Relaxed structures from a DFT study of atomic O adsorbed on GaN(10-10), with one NH2 on each top Ga and one H on each top N

They can include metastable forms and reference structures, such as a clean host or a free molecule. Learned potentials proposed many of the starting structures, and made any amorphous part.

A slab (Ga48H36N60O), relaxed in r2SCAN+rVV10 with the first 72 atoms held:
145
Lattice="10.8451 0 0 -4.9375 9.0948 0 0 0 31" pbc="T T F"
H 2.153 0.94 5
H 4.947 2.454 5.001
H 7.739 3.969 5
H -0.313 5.485 5.001
H 2.476 7.003 5
H 5.271 8.517 5.001
H 4.32 0.944 5.148
H 7.113 2.458 5.148
H -0.94 3.975 5.149
H 1.854 5.49 5.149
H 4.644 7.007 5.148
H -3.407 8.523 5.148
N 1.445 0.383 5.471
N 4.237 1.899 5.471
N 7.03 3.414 5.471
N -1.023 4.93 5.472
N 1.769 6.446 5.472
N 4.561 7.962 5.471
H 8.385 1.216 6.479
H 0.332 2.733 6.479
H 3.125 4.248 6.479
H 5.918 5.764 6.479
H -2.135 7.279 6.479
H 0.656 8.796 6.479
Ga 1.394 0.711 7.309
Ga 4.186 2.227 7.309
Ga 6.979 3.743 7.309
Ga -1.074 5.258 7.309
Ga 1.718 6.775 7.31
Ga 4.51 8.29 7.309
N 8.537 0.934 7.448
N 0.484 2.45 7.448
N 3.276 3.966 7.448
N 6.068 5.481 7.448
N -1.985 6.997 7.448
N 0.807 8.513 7.448
Ga 6.809 0.778 8.312
N 3.084 0.95 8.274
Ga -1.244 2.294 8.312
N 5.876 2.466 8.274
Ga 1.548 3.81 8.312
N 8.668 3.982 8.274
Ga 4.341 5.326 8.312
N 0.615 5.498 8.275
Ga -3.712 6.841 8.312
N 3.407 7.013 8.274
Ga -0.92 8.357 8.312
N 6.199 8.529 8.274
N 7.122 0.198 10.128
Ga 2.789 1.514 10.105
N -0.93 1.714 10.127
Ga 5.582 3.03 10.106
N 1.862 3.23 10.127
Ga 8.374 4.546 10.106
N 4.654 4.745 10.127
Ga 0.321 6.062 10.106
N -3.399 6.261 10.127
Ga 3.113 7.577 10.106
N -0.607 7.777 10.128
Ga 5.905 9.093 10.105
Ga 5.421 0.001 11.048
N 1.697 0.198 11.031
Ga 8.213 1.517 11.047
N 4.489 1.714 11.031
Ga 0.16 3.033 11.048
N 7.282 3.229 11.032
Ga 2.952 4.549 11.048
N -0.771 4.745 11.031
Ga 5.745 6.064 11.048
N 2.021 6.261 11.031
Ga -2.309 7.58 11.048
N 4.813 7.777 11.031
Ga 1.395 0.756 12.864
N 8.519 0.959 12.88
Ga 4.187 2.273 12.864
N 0.462 2.466 12.872
Ga 6.98 3.788 12.865
N 3.258 3.987 12.874
Ga -1.08 5.306 12.863
N 6.055 5.503 12.873
Ga 1.718 6.822 12.865
N -2.007 7.019 12.879
Ga 4.51 8.341 12.864
N 0.789 8.534 12.879
Ga 6.821 0.754 13.804
N 3.099 0.952 13.787
Ga -1.234 2.275 13.806
N 5.887 2.467 13.788
Ga 1.548 3.789 13.778
N 8.676 3.987 13.792
Ga 4.354 5.314 13.78
N 0.62 5.501 13.776
Ga 7.139 6.821 13.804
N 3.421 7.023 13.784
Ga -0.91 8.332 13.802
N -4.633 8.535 13.789
Ga 10.83 0.017 15.61
N 7.12 0.206 15.635
Ga 2.778 1.519 15.604
N -0.922 1.721 15.635
Ga 5.588 3.042 15.605
N 1.858 3.213 15.601
Ga -2.474 4.569 15.614
N 4.675 4.742 15.607
Ga 0.315 6.079 15.604
N 7.436 6.261 15.635
Ga 3.099 7.601 15.615
N -0.612 7.777 15.633
Ga 2.954 4.55 16.434
N 2.033 6.24 16.429
N 1.711 0.167 16.49
N 4.502 1.69 16.495
N 7.301 3.206 16.49
N -0.75 4.719 16.478
N 4.822 7.756 16.484
Ga 8.243 1.478 16.605
Ga 0.181 3.007 16.599
Ga 5.754 6.047 16.595
Ga -2.289 7.539 16.598
Ga 0.51 9.05 16.604
H 1.554 0.529 17.434
H 7.099 3.507 17.445
H -0.947 5.07 17.423
H 4.63 8.142 17.418
H 4.353 1.988 17.46
H 1.937 6.223 17.494
N 8.617 0.852 18.335
N -1.987 6.86 18.328
N 0.651 2.51 18.356
N 2.965 4.352 18.405
N 5.891 5.445 18.381
N 0.848 8.714 18.413
H 7.755 0.448 18.708
H 0.054 1.787 18.744
H 2.613 3.424 18.669
H 6.856 5.408 18.698
H -1.1 7.183 18.702
H 1.167 7.79 18.688
H 3.905 4.48 18.797
O 2.071 5.325 18.907
H 8.882 1.593 18.977
H 0.597 3.314 18.981
H 5.421 6.076 19.027
H -2.694 7.124 19.006
H 0.14 9.007 19.074
